Relaxed point defects in Cu2MgSiTeSe3 (Pmn21)

Each is one defect in a periodic cell, named by the atoms that it adds and removes. Nearby atoms may have rearranged, and its site needn't be the most stable one. Unless it was free, the lattice is the bulk crystal's, which may come from another functional.

One Se vacancy (Cu12Mg6Se17Si6Te6, charge +2), relaxed in r2SCAN+rVV10:
47
Lattice="0 6.8049 -6.6779 8.1007 0 -6.6779 -8.1007 -6.8049 -6.6779" pbc="T T T"
Se 0.331 -0.973 -17.629
Cu -1.726 -1.844 -16.648
Si -0.949 0.538 -16.582
Te 0.063 1.339 -14.453
Se -2.171 -2.343 -14.255
Te -0.066 -5.508 -14.244
Se 5.798 4.409 -14.195
Se 2.115 -2.314 -14.102
Se 3.993 0.948 -14.116
Se -3.912 1.013 -14.061
Si -4.044 -1.206 -13.482
Cu -2.23 -4.571 -13.28
Mg -0.07 -1.163 -13.293
Cu 2.227 2.296 -13.296
Cu -1.978 2.194 -13.244
Te -4.12 -1.39 -10.964
Se -2.016 -4.483 -10.898
Te 4.04 -1.478 -10.892
Se -1.753 2.396 -10.895
Se 1.969 2.389 -10.925
Te 4.06 5.558 -10.931
Se 6.209 2.501 -10.839
Se -0.075 -0.953 -10.723
Si 0.117 1.294 -10.163
Mg 4.117 1.177 -10.044
Cu 1.919 4.62 -9.955
Mg -4.241 -5.469 -9.946
Cu -1.981 -2.266 -9.868
Cu -6.161 -2.317 -9.769
Cu 1.888 -1.684 -9.699
Mg -2.739 0.482 -9.527
Te -0.058 1.4 -7.629
Se 2.215 4.456 -7.581
Se -2.222 -2.351 -7.492
Se 2.124 -2.27 -7.461
Se 3.978 1.045 -7.462
Cu -5.874 -4.629 -7.256
Si 4.025 -1.129 -6.772
Mg -0.059 5.457 -6.823
Si -4.09 -1.216 -6.7
Mg -0.062 -1.168 -6.602
Cu 2.104 2.249 -6.586
Cu -2.268 2.194 -6.51
Se 1.735 2.373 -4.219
Se -0.024 -0.966 -4.043
Si -0.092 1.242 -3.414
Cu -1.854 -2.218 -3.172

One Se vacancy (Cu12Mg6Se17Si6Te6, charge -2), loosely relaxed in r2SCAN+rVV10:
47
Lattice="0 6.8049 -6.6779 8.1007 0 -6.6779 -8.1007 -6.8049 -6.6779" pbc="T T T"
Se 0.122 -1.13 -17.407
Si 0.038 1.06 -16.699
Te 0.013 -5.499 -14.291
Se 5.899 4.468 -14.219
Se -2.063 -2.274 -14.123
Se 2.098 -2.302 -14.12
Se -4.045 1.008 -14.05
Se 4.012 1.021 -14.089
Te 0.002 1.136 -14.149
Si -3.977 -1.206 -13.411
Cu -2.099 2.313 -13.301
Cu 2.084 2.333 -13.291
Cu -2.11 -4.542 -13.222
Mg 0.037 -1.263 -12.323
Te -3.75 -1.464 -10.882
Te 3.729 -1.311 -10.93
Se 6.234 2.349 -10.91
Se -1.98 2.474 -10.907
Se 1.847 2.476 -10.898
Te 4.069 5.467 -10.943
Se -1.801 -4.565 -10.812
Se 1.871 -4.578 -10.805
Si -0.073 1.029 -10.512
Cu 1.257 -2.165 -10.082
Cu -1.174 -2.114 -10.071
Mg -4.027 -5.579 -9.956
Mg -3.999 1.169 -10
Mg 3.975 1.306 -10.046
Cu -5.991 -2.275 -9.857
Cu 6.239 4.577 -9.863
Cu 1.866 4.672 -9.918
Te -0.014 1.306 -7.847
Se 2.192 -2.279 -7.663
Se -2.22 -2.296 -7.646
Se 2.237 4.473 -7.517
Se 4.076 1.057 -7.43
Si -4.097 -1.195 -6.774
Mg -0.021 -1.205 -6.792
Si 4.039 -1.161 -6.805
Cu -2.098 2.177 -6.653
Cu 2.075 2.178 -6.668
Mg 0.014 5.532 -6.635
Cu -5.956 -4.571 -6.538
Se 1.861 2.297 -4.234
Se -0.106 -1.02 -4.132
Si -0.02 1.171 -3.468
Cu -2.118 -2.12 -3.269

One Se vacancy (Cu12Mg6Se17Si6Te6, charge -1, atomic moments summing to 0.6 μB), loosely relaxed in r2SCAN+rVV10:
47
Lattice="0 6.8049 -6.6779 8.1007 0 -6.6779 -8.1007 -6.8049 -6.6779" pbc="T T T"
Se 0.132 -1.126 -17.429
Si -0.017 1.072 -16.74
Te 0.014 -5.519 -14.253
Se -2.092 -2.348 -14.184
Te -0.032 1.123 -14.191
Se 5.853 4.438 -14.19
Se -4.03 1.025 -14.066
Se 3.987 1.046 -14.088
Si -3.943 -1.18 -13.428
Cu -2.094 2.344 -13.312
Cu 2.024 2.301 -13.286
Cu -2.115 -4.588 -13.191
Mg 0.116 -1.45 -12.795
Te 3.814 -1.335 -10.963
Te -3.713 -1.379 -10.903
Se 1.695 2.234 -10.87
Se -1.948 2.435 -10.895
Te 4.01 5.365 -10.939
Se -1.819 -4.52 -10.801
Se 1.795 -4.491 -10.814
Se 6.224 2.309 -10.838
Cu 1.337 -2.044 -10.297
Cu -1.004 -1.265 -10.349
Si -0.221 0.953 -10.157
Mg -4.004 -5.643 -9.982
Mg -4.063 1.248 -10.007
Mg 3.952 1.261 -10.002
Cu -5.97 -2.264 -9.924
Cu 1.846 4.47 -9.9
Cu 6.249 4.575 -9.913
Se 2.122 -2.294 -7.677
Se -2.166 -2.25 -7.662
Te -0.018 1.384 -7.611
Se -5.882 -2.354 -7.528
Se 2.273 4.462 -7.489
Se 4.068 1.014 -7.4
Si -4.03 -1.172 -6.803
Si 3.982 -1.204 -6.799
Mg 0.006 5.489 -6.656
Mg -0.022 -1.195 -6.638
Cu 2.154 2.205 -6.58
Cu -5.952 -4.589 -6.533
Cu -2.173 2.19 -6.548
Se 1.878 2.281 -4.181
Se -0.078 -1.062 -4.035
Si -0.005 1.151 -3.417
Cu -2.086 -2.172 -3.221

One Se vacancy (Cu12Mg6Se17Si6Te6, charge -3, atomic moments summing to 0.5 μB), loosely relaxed in r2SCAN+rVV10:
47
Lattice="0 6.8049 -6.6779 8.1007 0 -6.6779 -8.1007 -6.8049 -6.6779" pbc="T T T"
Se 0.131 -1.099 -17.434
Si 0.035 1.128 -16.673
Te 0.003 -5.512 -14.281
Se -2.072 -2.278 -14.164
Se 2.128 -2.302 -14.156
Se 5.876 4.457 -14.212
Se -4.029 1.023 -14.08
Se 4.019 1.022 -14.084
Te 0.009 1.025 -14.013
Si -3.963 -1.187 -13.433
Cu -2.153 -4.536 -13.272
Cu -2.074 2.312 -13.302
Cu 2.074 2.307 -13.266
Mg 0.049 -1.324 -12.344
Se 1.921 -4.557 -10.858
Se -1.855 -4.529 -10.88
Te -3.738 -1.425 -10.902
Te 3.734 -1.304 -10.935
Se 1.84 2.438 -10.87
Se 6.227 2.354 -10.866
Se -1.966 2.458 -10.906
Te 4.052 5.455 -10.95
Si -0.084 0.923 -10.536
Cu 1.261 -2.177 -10.091
Cu -1.175 -2.12 -10.096
Mg -4.01 -5.578 -9.986
Mg -3.994 1.204 -10.003
Mg 3.969 1.306 -10.042
Cu -5.985 -2.232 -9.885
Cu 1.859 4.642 -9.908
Cu 6.254 4.617 -9.892
Te -0.009 1.384 -7.788
Se -2.187 -2.295 -7.643
Se 2.151 -2.302 -7.647
Se 2.245 4.478 -7.504
Se 4.039 1.04 -7.439
Si -4.08 -1.2 -6.784
Si 4.008 -1.178 -6.814
Mg -0.024 -1.134 -6.782
Cu -5.947 -4.564 -6.578
Cu -2.105 2.179 -6.597
Cu 2.079 2.199 -6.603
Mg 0.006 5.5 -6.631
Se 1.874 2.306 -4.19
Se -0.106 -1.022 -4.119
Si -0.016 1.172 -3.453
Cu -2.121 -2.142 -3.265

One Te vacancy (Cu12Mg6Se18Si6Te5, charge +2), relaxed in r2SCAN+rVV10:
47
Lattice="0 6.8049 -6.6779 8.1007 0 -6.6779 -8.1007 -6.8049 -6.6779" pbc="T T T"
Si -0.057 1.167 -17.563
Se -0.004 -1.051 -17.319
Te 0.075 -5.542 -14.272
Se -2.206 -2.41 -14.272
Se -3.941 0.966 -14.152
Se 3.911 0.975 -14.194
Se 5.858 4.442 -14.186
Si -4.025 -1.231 -13.462
Cu -2.024 -4.598 -13.189
Cu -2.494 2.412 -13.079
Mg 0.002 -2.194 -12.984
Cu 2.546 2.433 -13.023
Te -4.004 -1.308 -10.953
Se 1.824 -4.394 -10.911
Te 4.064 -1.327 -10.933
Se 6.201 2.316 -10.92
Se -1.801 2.429 -10.86
Te 4.027 5.494 -10.931
Se -1.89 -4.336 -10.771
Se 1.89 2.392 -10.789
Se 0.05 -0.979 -10.743
Si 0.024 1.223 -10.134
Mg -3.985 1.283 -10.079
Mg -4.141 -5.547 -10.036
Cu -6.115 -2.228 -9.977
Cu 6.15 4.523 -9.984
Cu 1.943 -2.171 -9.886
Cu -1.854 -2.072 -9.852
Mg 4.052 1.244 -9.912
Cu 1.908 4.632 -9.859
Se -5.881 -2.341 -7.594
Te -0.073 1.389 -7.619
Se -2.164 -2.323 -7.511
Se 2.151 -2.338 -7.521
Se 2.201 4.459 -7.503
Se 4.076 1.038 -7.334
Si -4.056 -1.193 -6.768
Si 4.022 -1.18 -6.763
Cu -5.834 -4.57 -6.673
Mg 0.001 -1.165 -6.62
Cu -2.32 2.178 -6.628
Cu 2.1 2.199 -6.609
Mg -0.026 5.44 -6.596
Se 1.795 2.371 -4.225
Se 0.015 -1.004 -4.049
Si -0.038 1.197 -3.476
Cu -1.881 -2.16 -3.181

One Te vacancy (Cu12Mg6Se18Si6Te5, charge -2), relaxed in r2SCAN+rVV10:
47
Lattice="0 6.8049 -6.6779 8.1007 0 -6.6779 -8.1007 -6.8049 -6.6779" pbc="T T T"
Se 0.018 -1.153 -17.594
Si 0.004 0.924 -16.501
Te 0.066 -5.513 -14.286
Se 1.956 -2.169 -14.153
Se -2.005 -2.135 -14.152
Se 5.911 4.388 -14.206
Se -3.845 1.097 -13.973
Se 3.793 1.055 -14.014
Mg -0.031 0.071 -13.777
Si -3.965 -1.144 -13.44
Cu -2.017 -4.451 -13.231
Cu -1.249 2.505 -13.162
Cu 1.155 2.51 -13.129
Te 4.028 -1.421 -10.971
Se 0.024 -0.966 -10.988
Te -4.035 -1.386 -10.916
Se 6.239 2.292 -10.866
Te 4.066 5.461 -10.933
Se -1.786 -4.577 -10.808
Se 1.785 -4.605 -10.83
Se -1.872 2.28 -10.783
Se 1.836 2.286 -10.776
Cu -1.774 -2.263 -10.049
Cu 1.815 -2.307 -10.032
Si -0.017 1.096 -10.039
Mg 4.06 1.154 -9.982
Mg -3.987 -5.556 -9.89
Cu -6.202 -2.273 -9.88
Mg -4.112 1.211 -9.916
Cu 1.935 4.541 -9.919
Cu 6.233 4.554 -9.885
Se -2.327 -2.411 -7.647
Se 2.223 -2.398 -7.611
Te -0.044 1.109 -7.511
Se 2.302 4.428 -7.541
Se 4.128 1.04 -7.386
Si -4.166 -1.19 -6.831
Si 4.067 -1.201 -6.786
Mg 0.048 5.477 -6.762
Mg -0.06 -1.637 -6.658
Cu -5.89 -4.507 -6.608
Cu -2.238 2.111 -6.614
Cu 2.106 2.159 -6.598
Se 1.881 2.271 -4.18
Se 0.009 -1.081 -4.08
Si 0.01 1.134 -3.443
Cu -1.902 -2.271 -3.237

One Te vacancy (Cu12Mg6Se18Si6Te5, charge -1, atomic moments summing to 0.6 μB), loosely relaxed in r2SCAN+rVV10:
47
Lattice="0 6.8049 -6.6779 8.1007 0 -6.6779 -8.1007 -6.8049 -6.6779" pbc="T T T"
Se 0.011 -1.076 -17.468
Si 0.011 1.059 -16.476
Te 0.077 -5.521 -14.269
Se 5.877 4.409 -14.203
Se -2.029 -2.2 -14.143
Se 2.032 -2.214 -14.15
Se 3.82 1.025 -14.046
Se -3.8 1.105 -13.98
Mg -0.009 -0.279 -13.623
Si -3.962 -1.146 -13.429
Cu -1.395 2.223 -13.328
Cu -2.044 -4.514 -13.238
Cu 1.143 2.34 -13.245
Te 4.055 -1.387 -10.957
Te -4.043 -1.361 -10.91
Se 0.023 -0.985 -10.937
Se -1.829 2.303 -10.889
Se 1.818 2.294 -10.881
Se 6.254 2.314 -10.873
Te 4.057 5.459 -10.925
Se 1.813 -4.565 -10.828
Se -1.798 -4.542 -10.81
Si -0.009 1.123 -10.08
Cu -1.815 -2.253 -10.022
Cu 1.862 -2.287 -10.014
Mg -4.067 1.242 -9.952
Mg 4.059 1.202 -10.007
Mg -3.999 -5.549 -9.907
Cu -6.197 -2.266 -9.88
Cu 1.936 4.521 -9.916
Cu 6.222 4.559 -9.875
Se -2.232 -2.402 -7.616
Se 2.141 -2.407 -7.594
Te -0.042 1.249 -7.554
Se 2.28 4.468 -7.534
Se 4.084 1.02 -7.4
Si -4.103 -1.204 -6.813
Si 4.015 -1.216 -6.776
Mg -0.052 -1.4 -6.65
Mg 0.017 5.495 -6.662
Cu -5.865 -4.526 -6.608
Cu -2.269 2.14 -6.613
Cu 2.124 2.206 -6.587
Se 1.873 2.292 -4.175
Se 0.012 -1.068 -4.068
Si 0.012 1.143 -3.431
Cu -1.9 -2.284 -3.23

One Cu vacancy (Cu11Mg6Se18Si6Te6, charge -1), relaxed in r2SCAN+rVV10:
47
Lattice="0 6.8049 -6.6779 8.1007 0 -6.6779 -8.1007 -6.8049 -6.6779" pbc="T T T"
Se 0.01 -1.009 -17.425
Si 0.006 1.197 -16.761
Te 0.178 -5.345 -14.278
Se -2.183 -2.387 -14.194
Te -0.053 1.298 -14.237
Se 5.939 4.488 -14.198
Se 4.037 1.05 -14.117
Se -4.177 1.002 -14.025
Si -4.024 -1.176 -13.462
Mg 0.058 -1.315 -13.356
Cu -2.041 -4.656 -13.262
Cu -2.239 2.188 -13.27
Cu 2.103 2.215 -13.264
Se -1.884 -4.493 -10.851
Se 1.778 -4.481 -10.944
Te -4.029 -1.335 -10.936
Te 4.04 -1.313 -10.946
Se -1.879 2.341 -10.869
Se 1.829 2.335 -10.865
Se 6.238 2.353 -10.88
Te 4.059 5.485 -10.927
Se 0.015 -1.041 -10.759
Si -0.026 1.16 -10.12
Mg -4.138 1.27 -10.038
Mg 4.051 1.26 -9.984
Mg -4.075 -5.547 -9.898
Cu -1.889 -2.252 -9.907
Cu 1.929 -2.298 -9.929
Cu -6.17 -2.222 -9.903
Cu 1.926 4.571 -9.906
Cu 6.216 4.582 -9.896
Te -0.003 1.306 -7.598
Se -5.85 -2.385 -7.534
Se -2.193 -2.349 -7.517
Se 2.213 -2.343 -7.532
Se 2.2 4.463 -7.518
Se 4.077 1.028 -7.404
Si -4.07 -1.166 -6.807
Si 4.065 -1.176 -6.77
Mg 0.024 5.689 -6.666
Mg 0 -1.269 -6.632
Cu -2.149 2.236 -6.588
Cu 2.141 2.22 -6.593
Se 1.841 2.338 -4.212
Se 0.008 -1.013 -4.054
Si -0.012 1.197 -3.4
Cu -1.91 -2.223 -3.241

One Mg vacancy (Cu12Mg5Se18Si6Te6, charge -2), relaxed in r2SCAN+rVV10:
47
Lattice="0 6.8049 -6.6779 8.1007 0 -6.6779 -8.1007 -6.8049 -6.6779" pbc="T T T"
Se 0.022 -1.009 -17.443
Si 0.002 1.189 -16.704
Te -0.012 -5.438 -14.267
Se -2.165 -2.256 -14.171
Se 2.15 -2.252 -14.155
Te -0.007 0.993 -14.227
Se 5.89 4.461 -14.198
Se -4.079 1.041 -14.053
Se 4.043 1.005 -14.085
Si -4.028 -1.2 -13.476
Cu -2.17 -4.476 -13.265
Cu -2.038 2.174 -13.3
Cu 2.022 2.171 -13.305
Te 4.056 -1.334 -10.951
Se -1.838 -4.439 -10.861
Te -4.041 -1.34 -10.938
Se 0.023 -0.981 -10.932
Se -1.846 2.332 -10.873
Se 1.836 2.335 -10.876
Se 6.254 2.369 -10.86
Te 4.059 5.511 -10.931
Se 1.844 -4.45 -10.841
Si -0.002 1.1 -10.127
Mg -4.055 1.243 -9.988
Mg 4.043 1.251 -10.014
Mg -4.015 -5.506 -9.937
Cu -6.154 -2.219 -9.851
Cu -1.802 -2.156 -9.944
Cu 1.847 -2.166 -9.945
Cu 1.935 4.562 -9.92
Cu 6.202 4.611 -9.863
Se -2.154 -2.387 -7.554
Se 2.185 -2.378 -7.55
Te -0.004 1.308 -7.59
Se 2.156 4.484 -7.524
Se 4.048 1.034 -7.422
Si -4.057 -1.242 -6.822
Si 4.019 -1.179 -6.781
Mg 0 -1.284 -6.665
Cu -5.968 -4.478 -6.578
Cu -2.156 2.213 -6.567
Cu 2.132 2.239 -6.58
Mg -0.023 5.594 -6.638
Se 1.857 2.348 -4.179
Se 0.008 -1.022 -4.071
Si 0.005 1.185 -3.423
Cu -1.907 -2.244 -3.238

One Mg vacancy (Cu12Mg5Se18Si6Te6, charge -1, atomic moments summing to 0.8 μB), relaxed in r2SCAN+rVV10:
47
Lattice="0 6.8049 -6.6779 8.1007 0 -6.6779 -8.1007 -6.8049 -6.6779" pbc="T T T"
Se 0.025 -1.014 -17.441
Si 0.002 1.191 -16.703
Te -0.003 -5.446 -14.261
Se -2.15 -2.26 -14.164
Se 2.147 -2.263 -14.157
Te -0.002 0.975 -14.226
Se 5.883 4.455 -14.198
Se 4.037 1.005 -14.084
Se -4.063 1.04 -14.048
Si -4.018 -1.211 -13.476
Cu -2.167 -4.484 -13.271
Cu -2.027 2.169 -13.309
Cu 2.026 2.167 -13.306
Se -1.834 -4.44 -10.864
Te -4.036 -1.339 -10.934
Te 4.048 -1.326 -10.948
Se 0.011 -0.977 -10.946
Se -1.846 2.342 -10.879
Se 1.832 2.341 -10.876
Se 6.253 2.375 -10.86
Te 4.061 5.509 -10.93
Se 1.842 -4.45 -10.846
Si -0.007 1.113 -10.125
Cu 1.831 -2.161 -9.959
Mg -4.055 1.256 -9.988
Mg 4.043 1.265 -10.007
Mg -4.02 -5.503 -9.941
Cu -6.159 -2.212 -9.851
Cu -1.793 -2.157 -9.944
Cu 1.93 4.568 -9.918
Cu 6.208 4.616 -9.858
Se -2.158 -2.387 -7.551
Se 2.181 -2.382 -7.556
Te -0.007 1.308 -7.591
Se 2.162 4.481 -7.521
Se 4.048 1.038 -7.415
Si -4.065 -1.246 -6.817
Si 4.018 -1.182 -6.78
Mg 0.002 -1.286 -6.658
Cu -5.955 -4.487 -6.586
Cu -2.162 2.209 -6.568
Cu 2.131 2.238 -6.58
Mg -0.024 5.58 -6.642
Se 1.854 2.352 -4.178
Se 0.003 -1.021 -4.065
Si 0.002 1.192 -3.419
Cu -1.91 -2.237 -3.237

One Si vacancy (Cu12Mg6Se18Si5Te6, charge -4), loosely relaxed in r2SCAN+rVV10:
47
Lattice="0 6.8049 -6.6779 8.1007 0 -6.6779 -8.1007 -6.8049 -6.6779" pbc="T T T"
Se 0.048 -0.921 -17.344
Te -0.009 1.469 -14.428
Te -0.004 -5.468 -14.247
Se -2.197 -2.292 -14.231
Se 5.956 4.485 -14.187
Se -4.073 1.033 -14.12
Se 4.007 1.057 -14.084
Si -4.041 -1.147 -13.441
Mg -0.015 -0.974 -13.372
Cu -2.222 -4.489 -13.2
Cu -2.066 2.113 -13.164
Cu 2.009 2.156 -13.156
Te 4.089 -1.26 -10.954
Se -1.863 -4.505 -10.902
Se 1.794 -4.487 -10.881
Te -4.06 -1.225 -10.93
Se 6.281 2.332 -10.873
Te 4.087 5.452 -10.931
Se -1.867 2.33 -10.785
Se 1.854 2.33 -10.771
Se 0.006 -1.079 -10.737
Si -0.015 1.111 -10.093
Mg -3.912 -5.503 -10.038
Cu -6.233 -2.26 -10.04
Cu -1.982 -2.342 -9.992
Cu 2 -2.325 -10.001
Mg 4.096 1.283 -10.004
Mg -4.209 1.398 -10.046
Cu 6.333 4.608 -9.967
Cu 1.942 4.593 -9.898
Se 2.265 -2.404 -7.557
Se -5.934 -2.262 -7.572
Te -0.008 1.182 -7.557
Se -2.267 -2.43 -7.547
Se 2.179 4.483 -7.507
Se 4.046 1.017 -7.449
Si -4.066 -1.163 -6.813
Si 4.059 -1.186 -6.773
Mg -0.01 -1.488 -6.696
Cu -2.14 2.214 -6.592
Cu 2.112 2.215 -6.598
Cu -5.905 -4.462 -6.506
Mg 0.023 5.573 -6.399
Se 1.893 2.256 -4.192
Se 0.022 -1.055 -4.11
Si 0.029 1.152 -3.398
Cu -1.89 -2.221 -3.225

One Si vacancy (Cu12Mg6Se18Si5Te6, charge -3, atomic moments summing to 0.8 μB), loosely relaxed in r2SCAN+rVV10:
47
Lattice="0 6.8049 -6.6779 8.1007 0 -6.6779 -8.1007 -6.8049 -6.6779" pbc="T T T"
Se 0.056 -0.864 -17.359
Te -0.01 1.496 -14.459
Te 0.001 -5.499 -14.257
Se -2.185 -2.288 -14.234
Se 2.145 -2.272 -14.243
Se 5.951 4.474 -14.191
Se -4.054 1.036 -14.088
Se 3.992 1.051 -14.066
Si -4.042 -1.163 -13.441
Mg -0.02 -0.944 -13.392
Cu -2.176 -4.508 -13.215
Cu -2.043 2.124 -13.158
Cu 2 2.165 -13.158
Te 4.077 -1.287 -10.952
Se -1.858 -4.46 -10.915
Se 1.832 -4.436 -10.905
Te -4.085 -1.273 -10.919
Se 6.281 2.323 -10.868
Te 4.115 5.443 -10.929
Se -0.007 -1.036 -10.755
Se -1.894 2.326 -10.78
Se 1.841 2.339 -10.776
Si -0.029 1.141 -10.076
Mg -3.889 -5.524 -10.013
Cu -6.288 -2.268 -10.039
Cu -1.955 -2.307 -9.997
Cu 1.958 -2.284 -9.996
Mg -4.215 1.345 -10.01
Mg 4.082 1.271 -10
Cu 6.38 4.606 -9.981
Cu 1.961 4.597 -9.899
Se 2.262 -2.398 -7.555
Se -2.272 -2.425 -7.549
Te -0.008 1.186 -7.545
Se 2.186 4.472 -7.509
Se 4.058 1.025 -7.437
Si -4.081 -1.175 -6.811
Si 4.069 -1.184 -6.773
Mg -0.013 -1.486 -6.691
Cu -2.144 2.209 -6.589
Cu 2.115 2.208 -6.59
Cu -5.947 -4.499 -6.538
Mg 0.02 5.538 -6.409
Se 1.908 2.247 -4.179
Se 0.028 -1.067 -4.103
Si 0.032 1.143 -3.411
Cu -1.89 -2.22 -3.229

One interstitial Se atom (Cu12Mg6Se19Si6Te6, charge -2), loosely relaxed in r2SCAN+rVV10:
49
Lattice="0 6.8049 -6.6779 8.1007 0 -6.6779 -8.1007 -6.8049 -6.6779" pbc="T T T"
Se -0.16 -1.066 -17.454
Si -0.3 1.169 -16.917
Te 0.125 1.424 -14.482
Te -0.042 -5.493 -14.303
Se -2.026 -2.228 -14.109
Cu 2.794 2.085 -14.138
Se -3.938 1.043 -14.042
Se 5.949 4.392 -14.04
Si -3.946 -1.168 -13.389
Cu -2.181 -4.511 -13.311
Cu -1.931 2.223 -13.227
Mg 0.365 -0.994 -13.134
Se 2.61 0.521 -12.36
Se 1.452 -4.408 -11.074
Se -2.163 -4.427 -10.915
Te 4.081 -2.042 -10.873
Te -4.073 -1.074 -10.911
Se 5.975 2.224 -10.798
Se -1.703 2.321 -10.843
Te 3.968 5.504 -10.841
Se -0.068 -1.035 -10.574
Mg -4.235 1.764 -10.343
Se 1.767 2.516 -10.349
Mg 3.78 0.769 -10.099
Cu -6.198 -2.131 -10.043
Mg -4.271 -5.521 -9.905
Cu -2.039 -2.232 -9.856
Si 0.021 1.173 -9.893
Cu 1.826 -2.227 -9.757
Cu 6.083 4.481 -9.84
Cu -1.805 4.495 -9.712
Cu 1.791 4.798 -9.688
Se -3.454 0.764 -8.112
Se -5.917 -2.405 -7.669
Se -2.266 -2.407 -7.476
Se 4.08 0.949 -7.476
Se 2.246 -2.415 -7.41
Te 0.044 1.193 -7.373
Se 2.281 4.477 -7.398
Si -4.201 -1.082 -6.76
Cu -5.933 -4.627 -6.705
Si 4.09 -1.195 -6.687
Mg -0.065 -1.458 -6.6
Cu 2.211 2.17 -6.569
Mg 0.044 5.554 -6.646
Cu -2.21 2.101 -6.521
Se 1.7 2.389 -4.202
Se -0.076 -0.998 -4.028
Si -0.164 1.211 -3.453

One interstitial Se atom (Cu12Mg6Se19Si6Te6, charge -1, atomic moments summing to 0.7 μB), loosely relaxed in r2SCAN+rVV10:
49
Lattice="0 6.8049 -6.6779 8.1007 0 -6.6779 -8.1007 -6.8049 -6.6779" pbc="T T T"
Se -0.151 -1.065 -17.441
Si -0.236 1.154 -16.872
Te 0.022 1.367 -14.384
Te -0.048 -5.488 -14.288
Se -2.05 -2.279 -14.115
Se -3.975 1.037 -14.024
Cu 2.503 2.045 -13.981
Se 5.937 4.416 -14.048
Si -3.946 -1.182 -13.395
Cu -2.19 -4.548 -13.27
Mg 0.304 -1.138 -13.177
Cu -2.031 2.291 -13.23
Se 2.612 0.349 -12.314
Se 1.534 -4.427 -10.985
Se -2.09 -4.437 -10.875
Te 4.096 -1.997 -10.874
Te -4.066 -1.153 -10.911
Se -1.669 2.382 -10.87
Se 6.019 2.248 -10.814
Te 3.977 5.519 -10.838
Se -0.046 -1.025 -10.599
Mg -4.124 1.631 -10.494
Se 1.819 2.522 -10.444
Cu -6.222 -2.154 -10.054
Mg 3.874 0.835 -10.087
Mg -4.239 -5.506 -9.903
Cu -1.992 -2.219 -9.872
Si 0.056 1.193 -9.95
Cu 1.833 -2.266 -9.75
Cu 6.081 4.493 -9.842
Cu 1.797 4.771 -9.709
Se -3.644 0.932 -8.062
Se -5.886 -2.448 -7.694
Se -2.229 -2.342 -7.501
Se 4.06 0.96 -7.462
Se 2.226 -2.389 -7.408
Te 0.021 1.266 -7.433
Se 2.279 4.478 -7.413
Si -4.172 -1.105 -6.837
Cu -5.958 -4.637 -6.653
Si 4.084 -1.184 -6.68
Mg -0.039 -1.353 -6.61
Cu 2.195 2.182 -6.574
Mg 0.049 5.558 -6.64
Cu -2.204 2.136 -6.527
Se 1.721 2.378 -4.21
Se -0.059 -0.981 -4.037
Si -0.134 1.219 -3.442
Cu -1.786 -2.274 -3.031

One interstitial Te atom (Cu12Mg6Se18Si6Te7, charge -2), loosely relaxed in r2SCAN+rVV10:
49
Lattice="0 6.8049 -6.6779 8.1007 0 -6.6779 -8.1007 -6.8049 -6.6779" pbc="T T T"
Se 2.561 1.735 -17.484
Se 0.082 -1.02 -17.373
Si 0.174 1.316 -16.869
Te 0.05 1.169 -14.285
Te 0.044 -5.422 -14.238
Se 4.106 1.026 -14.176
Se 5.938 4.571 -14.194
Se -2.194 -2.443 -14.149
Se -3.889 0.94 -13.998
Si -4.009 -1.247 -13.36
Cu 2.137 2.239 -13.365
Cu -2.187 -4.686 -13.166
Cu -1.962 2.348 -13.242
Mg 0.01 -1.41 -13.098
Te 4.049 5.215 -10.954
Se -2.257 -5.317 -10.875
Te -4.083 -1.665 -10.898
Te 3.892 -1.03 -10.916
Se -0.819 -0.223 -10.883
Se 6.226 2.42 -10.862
Se 1.841 2.563 -10.943
Se -1.921 2.904 -10.866
Te 0.028 -2.977 -10.659
Si -0.096 1.718 -10.167
Mg -3.276 0.831 -10.056
Cu 2.44 -2.826 -9.976
Cu -2.373 -3.183 -9.892
Mg 3.983 1.511 -9.939
Cu 1.809 4.778 -9.878
Mg -4.412 -5.895 -9.808
Cu -6.256 -2.279 -9.781
Cu 6.288 4.641 -9.827
Se -2.234 -2.301 -7.596
Se 2.258 -2.334 -7.603
Te 0.012 1.463 -7.633
Se 2.181 4.531 -7.528
Se -5.86 -2.395 -7.43
Se 3.964 1.033 -7.404
Mg 0.015 -1.204 -6.877
Si -4.039 -1.133 -6.75
Si 4.04 -1.169 -6.749
Cu -2.149 2.299 -6.594
Cu -5.805 -4.668 -6.478
Cu 2.114 2.311 -6.535
Mg 0.018 5.624 -6.54
Se -0.028 -0.892 -4.207
Se 1.811 2.339 -4.146
Si -0.052 1.24 -3.422
Cu -2.02 -1.757 -3.181

One interstitial Te atom (Cu12Mg6Se18Si6Te7, charge -1, atomic moments summing to 0.7 μB), relaxed in r2SCAN+rVV10:
49
Lattice="0 6.8049 -6.6779 8.1007 0 -6.6779 -8.1007 -6.8049 -6.6779" pbc="T T T"
Se 0.024 -1.029 -17.401
Si 0.169 1.246 -16.833
Te 0.064 1.161 -14.273
Te 0.034 -5.418 -14.236
Se 4.105 1.007 -14.191
Se 5.92 4.559 -14.19
Se -2.189 -2.448 -14.136
Se -3.873 0.936 -13.998
Si -4.014 -1.254 -13.382
Cu 2.156 2.228 -13.361
Cu -2.204 -4.698 -13.177
Cu -1.962 2.322 -13.245
Mg 0.014 -1.407 -13.125
Se 1.883 2.562 -10.951
Te -4.138 -1.628 -10.903
Te 3.85 -1.063 -10.934
Se -0.746 -0.277 -10.863
Se 6.192 2.425 -10.872
Se -1.878 2.873 -10.881
Te 4.054 5.353 -10.943
Se -2.299 -5.152 -10.843
Se -5.544 1.683 -10.817
Te 0.12 -3.09 -10.672
Si -0.05 1.697 -10.163
Mg -3.221 0.829 -10.046
Cu -2.304 -3.014 -9.885
Cu 2.526 -2.926 -9.924
Mg 3.993 1.472 -9.931
Cu 1.821 4.783 -9.928
Mg -4.476 -5.798 -9.786
Cu -6.304 -2.262 -9.767
Cu 6.247 4.623 -9.814
Se -2.198 -2.307 -7.56
Se 2.257 -2.336 -7.58
Te 0.006 1.48 -7.63
Se 2.191 4.532 -7.562
Se -5.852 -2.414 -7.436
Se 3.952 1.04 -7.406
Mg 0.034 -1.169 -6.832
Si 4.043 -1.152 -6.753
Si -4.037 -1.145 -6.766
Cu -2.17 2.29 -6.597
Mg 0.021 5.612 -6.586
Cu -5.799 -4.697 -6.492
Cu 2.107 2.327 -6.548
Se -0.069 -0.891 -4.179
Se 1.754 2.373 -4.17
Si -0.086 1.252 -3.421
Cu -2.068 -1.794 -3.18
